Relaxed structures: Fm-3m AgBr(100) on P4/nmm BaHfN2(001)

5 cells of AgBr(100) on 5 of BaHfN2(001), with [03-1] along [120]; the film is strained by +1.6% and +1.6% in the plane and −1.3% along its normal. The learned potential PET-MAD placed the film on the substrate, for up to three pairs of terminations. DFT then relaxed up to 6 Å on each side of the interface, with the rest of the substrate held and the rest of the film rigid, and the same atoms of each slab alone.

The interface (40 Ag, 30 Ba, 40 Br, 30 Hf and 60 N atoms), relaxed in r2SCAN+rVV10:
200
Lattice="4.1228 8.2456 0 -8.2456 4.1228 0 0 0 60.48" pbc="T T F"
Ba 0.004 2.057 7.162
Ba -4.119 6.18 7.162
Ba 0.004 6.18 7.162
Ba -4.119 10.303 7.162
Ba 0.004 10.303 7.162
N -6.191 4.116 7.511
N -2.068 4.116 7.511
N 2.055 4.116 7.511
N -2.068 8.239 7.511
N 2.055 8.239 7.511
Hf -6.185 4.12 9.474
Hf -2.062 4.12 9.474
Hf 2.061 4.12 9.474
Hf -2.062 8.243 9.474
Hf 2.061 8.243 9.474
N -2.06 2.059 10.197
N -4.123 4.122 10.195
N 0 4.122 10.195
N -6.183 6.182 10.197
N -2.06 6.182 10.197
N 2.063 6.182 10.197
N -4.123 8.244 10.195
N 0 8.244 10.195
N 4.123 8.244 10.195
N -2.06 10.305 10.197
Hf -4.122 2.061 10.907
Hf 0.001 2.061 10.907
Hf -4.122 6.184 10.907
Hf 0.001 6.184 10.907
Hf -4.122 10.306 10.907
N -4.123 2.061 12.885
N 0 2.061 12.885
N -4.123 6.184 12.885
N 0 6.184 12.885
N -4.123 10.307 12.885
Ba -6.184 4.123 13.103
Ba -2.061 4.123 13.103
Ba 2.061 4.123 13.103
Ba -2.061 8.246 13.103
Ba 2.061 8.246 13.103
Ba -4.123 2.061 15.634
Ba 0 2.061 15.634
Ba -4.123 6.184 15.634
Ba 0 6.184 15.634
Ba -4.123 10.307 15.634
N -6.184 4.123 15.852
N -2.061 4.123 15.852
N 2.061 4.123 15.852
N -2.061 8.246 15.852
N 2.061 8.246 15.852
Hf -6.184 4.123 17.832
Hf -2.061 4.123 17.832
Hf 2.061 4.123 17.832
Hf -2.061 8.246 17.832
Hf 2.061 8.246 17.832
N 0 0 18.546
N -2.061 2.061 18.546
N -4.123 4.123 18.546
N 0 4.123 18.546
N -6.184 6.184 18.546
N -2.061 6.184 18.546
N 2.061 6.184 18.546
N -4.123 8.246 18.546
N 0 8.246 18.546
N -2.061 10.307 18.546
Hf -4.123 2.061 19.261
Hf 0 2.061 19.261
Hf -4.123 6.184 19.261
Hf 0 6.184 19.261
Hf -4.123 10.307 19.261
N -4.123 2.061 21.241
N 0 2.061 21.241
N -4.123 6.184 21.241
N 0 6.184 21.241
N -4.123 10.307 21.241
Ba -6.184 4.123 21.458
Ba -2.061 4.123 21.458
Ba 2.061 4.123 21.458
Ba -2.061 8.246 21.458
Ba 2.061 8.246 21.458
Ba -4.123 2.061 23.99
Ba 0 2.061 23.99
Ba -4.123 6.184 23.99
Ba 0 6.184 23.99
Ba -4.123 10.307 23.99
N -6.184 4.123 24.208
N -2.061 4.123 24.208
N 2.061 4.123 24.208
N -2.061 8.246 24.208
N 2.061 8.246 24.208
Hf -6.179 4.113 26.182
Hf -2.075 4.122 26.186
Hf 2.06 4.129 26.178
Hf 2.056 8.235 26.189
Hf -2.05 8.253 26.192
N -4.119 8.267 26.843
N -2.087 2.056 26.879
N -4.132 4.11 26.92
N -0.012 4.126 26.853
N -6.183 6.178 26.86
N -2.057 6.195 26.876
N 2.066 6.179 26.916
N 0.008 8.249 26.923
N -2.05 10.308 26.935
N -4.121 12.342 26.88
Hf -0.011 2.059 27.551
Hf -4.118 6.21 27.57
Hf -0.006 6.164 27.616
Hf -4.112 10.295 27.637
Hf -0.001 10.299 27.665
N 0.017 2.056 29.499
N -4.197 6.283 29.522
N -3.957 2.055 29.646
N -0.036 6.101 29.586
N -4.259 10.305 29.61
Ba -6.15 4.484 29.851
Ba 2.048 4.159 30.027
Ba 2.027 8.216 30.004
Ba -1.84 3.918 30.082
Ba -2.105 7.696 30.215
Ag -3.634 10.434 31.57
Ag -0.506 10.414 31.598
Br -3.128 5.383 32.905
Br -0.214 2.673 33.025
Br 0.473 7.995 33.073
Ag 0.407 5.282 33.283
Br -5.145 8.739 33.252
Br -6.22 3.2 33.389
Ag -5.807 6.016 33.352
Ag -1.686 6.993 34.358
Ag -0.659 2.278 35.848
Br -3.444 2.683 36.081
Br -0.194 5.185 36.13
Ag -3.245 5.431 36.136
Br -5.968 6.11 36.142
Br 3.163 7.712 36.086
Ag 0.378 8.13 36.117
Ag -5.541 9.027 36.075
Ag -6.341 3.194 36.184
Br -2.673 8.59 36.18
Br -0.57 2.32 38.933
Ag -3.456 2.732 38.933
Ag -0.158 5.206 38.933
Br -3.044 5.618 38.933
Ag -5.93 6.03 38.933
Ag 3.14 7.679 38.933
Br 0.255 8.092 38.933
Ag -2.631 8.504 38.933
Br -5.518 8.916 38.933
Br -2.219 11.39 38.933
Ag -0.57 2.32 41.766
Br -3.456 2.732 41.766
Br -0.158 5.206 41.766
Ag -3.044 5.618 41.766
Br -5.93 6.03 41.766
Br 3.14 7.679 41.766
Ag 0.255 8.092 41.766
Br -2.631 8.504 41.766
Ag -5.518 8.916 41.766
Ag -2.219 11.39 41.766
Br -0.57 2.32 44.6
Ag -3.456 2.732 44.6
Ag -0.158 5.206 44.6
Br -3.044 5.618 44.6
Ag -5.93 6.03 44.6
Ag 3.14 7.679 44.6
Br 0.255 8.092 44.6
Ag -2.631 8.504 44.6
Br -5.518 8.916 44.6
Br -2.219 11.39 44.6
Ag -0.57 2.32 47.433
Br -3.456 2.732 47.433
Br -0.158 5.206 47.433
Ag -3.044 5.618 47.433
Br -5.93 6.03 47.433
Br 3.14 7.679 47.433
Ag 0.255 8.092 47.433
Br -2.631 8.504 47.433
Ag -5.518 8.916 47.433
Ag -2.219 11.39 47.433
Br -0.557 2.327 50.213
Br -3.031 5.626 50.213
Br 0.268 8.099 50.213
Br -5.504 8.924 50.213
Br -2.206 11.398 50.213
Ag -3.442 2.742 50.396
Ag -0.144 5.215 50.396
Ag -5.916 6.04 50.396
Ag 3.154 7.689 50.396
Ag -2.617 8.514 50.396
Ag -0.563 2.324 52.969
Ag -3.037 5.622 52.969
Ag 0.261 8.096 52.969
Ag -5.51 8.92 52.969
Ag -2.212 11.394 52.969
Br -3.45 2.737 53.225
Br -0.152 5.211 53.225
Br -5.924 6.036 53.225
Br 3.147 7.685 53.225
Br -2.625 8.509 53.225

The strained slab of Fm-3m AgBr(100) alone (40 Ag and 40 Br atoms), relaxed in r2SCAN+rVV10:
80
Lattice="4.1228 8.2456 0 -8.2456 4.1228 0 0 0 33.6" pbc="T T F"
Br -0.477 2.733 6.796
Br -6.24 3.567 6.787
Br -2.948 6.041 6.786
Br 0.353 8.488 6.803
Br -5.414 9.341 6.788
Ag -3.313 3.319 7.115
Ag -0.02 5.752 7.092
Ag -5.782 6.617 7.114
Ag 3.28 8.239 7.099
Ag -2.473 9.091 7.118
Ag -0.601 2.256 9.619
Ag -3.075 5.55 9.607
Ag 0.224 8.026 9.623
Ag -5.551 8.852 9.61
Ag -2.253 11.32 9.608
Br -3.489 2.687 9.777
Br -0.185 5.164 9.777
Br -5.957 5.986 9.778
Br 3.119 7.639 9.778
Br -2.666 8.456 9.779
Br -0.597 2.293 12.558
Ag -3.483 2.705 12.558
Ag -0.185 5.179 12.558
Br -3.071 5.591 12.558
Ag -5.957 6.004 12.558
Ag 3.113 7.653 12.558
Br 0.228 8.065 12.558
Ag -2.658 8.477 12.558
Br -5.545 8.889 12.558
Br -2.246 11.363 12.558
Ag -0.597 2.293 15.391
Br -3.483 2.705 15.391
Br -0.185 5.179 15.391
Ag -3.071 5.591 15.391
Br -5.957 6.004 15.391
Br 3.113 7.653 15.391
Ag 0.228 8.065 15.391
Br -2.658 8.477 15.391
Ag -5.545 8.889 15.391
Ag -2.246 11.363 15.391
Br -0.597 2.293 18.225
Ag -3.483 2.705 18.225
Ag -0.185 5.179 18.225
Br -3.071 5.591 18.225
Ag -5.957 6.004 18.225
Ag 3.113 7.653 18.225
Br 0.228 8.065 18.225
Ag -2.658 8.477 18.225
Br -5.545 8.889 18.225
Br -2.246 11.363 18.225
Ag -0.597 2.293 21.058
Br -3.483 2.705 21.058
Br -0.185 5.179 21.058
Ag -3.071 5.591 21.058
Br -5.957 6.004 21.058
Br 3.113 7.653 21.058
Ag 0.228 8.065 21.058
Br -2.658 8.477 21.058
Ag -5.545 8.889 21.058
Ag -2.246 11.363 21.058
Br -0.584 2.301 23.838
Br -3.058 5.599 23.838
Br 0.241 8.072 23.838
Br -5.531 8.897 23.838
Br -2.233 11.371 23.838
Ag -3.469 2.715 24.021
Ag -0.171 5.189 24.021
Ag -5.943 6.013 24.021
Ag 3.127 7.662 24.021
Ag -2.644 8.487 24.021
Ag -0.59 2.297 26.594
Ag -3.064 5.595 26.594
Ag 0.234 8.069 26.594
Ag -5.537 8.893 26.594
Ag -2.239 11.367 26.594
Br -3.477 2.711 26.85
Br -0.179 5.184 26.85
Br -5.951 6.009 26.85
Br 3.119 7.658 26.85
Br -2.652 8.483 26.85
